Relaxed crystal structures

TlBa2LaCu2O7 (Pmm2), relaxed in r2SCAN:
{"group": "Pmm2", "cell": {"a": 3.901, "b": 12.677, "c": 3.927}, "sites": [["Tl", "1a", 0, 0, 0], ["Ba", "2h", 0.5, 0.2036, 0.4414], ["La", "1d", 0.5, 0.5, 0.442], ["Cu", "2g", 0, 0.3604, 0.9412], ["O", "1c", 0.5, 0, 0.325], ["O", "2g", 0, 0.165, 0.9247], ["O", "2g", 0, 0.3747, 0.4412], ["O", "2h", 0.5, 0.3755, 0.9427]]}

Ba2LaCu3O6 (P4/mmm), relaxed in r2SCAN:
{"group": "P4/mmm", "cell": {"a": 3.908, "c": 11.963}, "sites": [["La", "1d", 0.5, 0.5, 0.5], ["Ba", "2h", 0.5, 0.5, 0.1896], ["Cu", "1a", 0, 0, 0], ["Cu", "2g", 0, 0, 0.351], ["O", "2g", 0, 0, 0.1501], ["O", "4i", 0, 0.5, 0.3671]]}

BaLaCu2O5 (P4/mmm), relaxed in r2SCAN:
{"group": "P4/mmm", "cell": {"a": 3.83, "c": 16.567}, "sites": [["Ba", "2h", 0.5, 0.5, 0.1455], ["La", "2h", 0.5, 0.5, 0.3812], ["Cu", "1a", 0, 0, 0], ["Cu", "2g", 0, 0, 0.2659], ["Cu", "1b", 0, 0, 0.5], ["O", "2g", 0, 0, 0.1067], ["O", "4i", 0, 0.5, 0.2687], ["O", "2g", 0, 0, 0.3872], ["O", "2e", 0, 0.5, 0.5]]}

Ba2La2Cu4O9 (P4mm), relaxed in r2SCAN:
{"group": "P4mm", "cell": {"a": 3.892, "c": 15.824}, "sites": [["Cu", "1a", 0, 0, 0], ["O", "1a", 0, 0, 0.1133], ["Ba", "1b", 0.5, 0.5, 0.1447], ["Cu", "1a", 0, 0, 0.2676], ["O", "2c", 0.5, 0, 0.2789], ["La", "1b", 0.5, 0.5, 0.3801], ["O", "2c", 0.5, 0, 0.4802], ["Cu", "1a", 0, 0, 0.4893], ["O", "1a", 0, 0, 0.6149], ["La", "1b", 0.5, 0.5, 0.6241], ["O", "2c", 0.5, 0, 0.7318], ["Cu", "1a", 0, 0, 0.7384], ["Ba", "1b", 0.5, 0.5, 0.8593], ["O", "1a", 0, 0, 0.8865]]}

La2Cu2O5 (P4/mmm), relaxed in r2SCAN:
{"group": "P4/mmm", "cell": {"a": 3.792, "c": 16.632}, "sites": [["La", "2g", 0, 0, 0.1535], ["La", "2g", 0, 0, 0.3869], ["Cu", "1c", 0.5, 0.5, 0], ["Cu", "1d", 0.5, 0.5, 0.5], ["Cu", "2h", 0.5, 0.5, 0.2576], ["O", "2e", 0, 0.5, 0.5], ["O", "2h", 0.5, 0.5, 0.1078], ["O", "2h", 0.5, 0.5, 0.382], ["O", "4i", 0, 0.5, 0.2481]]}

Ba2La2Cu4O9 (Amm2), relaxed in r2SCAN:
{"group": "Amm2", "cell": {"a": 3.763, "b": 8.339, "c": 15.27}, "sites": [["La", "4e", 0.5, 0.2196, 0.127], ["Ba", "4e", 0.5, 0.2689, 0.3722], ["Cu", "2a", 0, 0, -0.0046], ["Cu", "2a", 0, 0, 0.2515], ["Cu", "2a", 0, 0, 0.5133], ["Cu", "2a", 0, 0, 0.7327], ["O", "2a", 0, 0, 0.1167], ["O", "2a", 0, 0, 0.8741], ["O", "2b", 0.5, 0, 0.0046], ["O", "2b", 0.5, 0, 0.2582], ["O", "2b", 0.5, 0, 0.6996], ["O", "4d", 0, 0.2532, 0.2374], ["O", "4d", 0, 0.2879, 0.0182]]}

Ba2La3Cu4O11 (I4mm), relaxed in r2SCAN:
{"group": "I4mm", "cell": {"a": 3.841, "c": 37.975}, "sites": [["Cu", "2a", 0, 0, 0], ["O", "2a", 0, 0, 0.047], ["Ba", "2a", 0, 0, 0.5612], ["Cu", "2a", 0, 0, 0.1137], ["O", "4b", 0, 0.5, 0.1155], ["La", "2a", 0, 0, 0.6618], ["O", "2a", 0, 0, 0.1665], ["Cu", "2a", 0, 0, 0.2167], ["O", "4b", 0, 0.5, 0.2162], ["La", "2a", 0, 0, 0.7601], ["O", "2a", 0, 0, 0.2721], ["O", "2a", 0, 0, 0.8207], ["La", "2a", 0, 0, 0.337], ["O", "4b", 0, 0.5, 0.3805], ["Cu", "2a", 0, 0, 0.8826], ["Ba", "2a", 0, 0, 0.4369], ["O", "2a", 0, 0, 0.9532]]}

La2CuO4 (I4/mmm), relaxed in r2SCAN:
{"group": "I4/mmm", "cell": {"a": 3.778, "c": 13.206}, "sites": [["La", "4e", 0, 0, 0.3612], ["Cu", "2a", 0, 0, 0], ["O", "4c", 0, 0.5, 0], ["O", "4e", 0, 0, 0.1849]]}

Ba3La2Cu4O11 (I4mm), relaxed in r2SCAN:
{"group": "I4mm", "cell": {"a": 3.841, "c": 38.965}, "sites": [["Cu", "2a", 0, 0, 0], ["O", "2a", 0, 0, 0.0454], ["Ba", "2a", 0, 0, 0.5607], ["Cu", "2a", 0, 0, 0.1118], ["O", "4b", 0, 0.5, 0.1126], ["La", "2a", 0, 0, 0.6596], ["O", "2a", 0, 0, 0.1625], ["Cu", "2a", 0, 0, 0.2111], ["O", "4b", 0, 0.5, 0.2097], ["La", "2a", 0, 0, 0.7562], ["O", "2a", 0, 0, 0.2612], ["O", "2a", 0, 0, 0.8132], ["Ba", "2a", 0, 0, 0.3324], ["O", "4b", 0, 0.5, 0.3849], ["Cu", "2a", 0, 0, 0.8825], ["Ba", "2a", 0, 0, 0.4348], ["O", "2a", 0, 0, 0.9552]]}
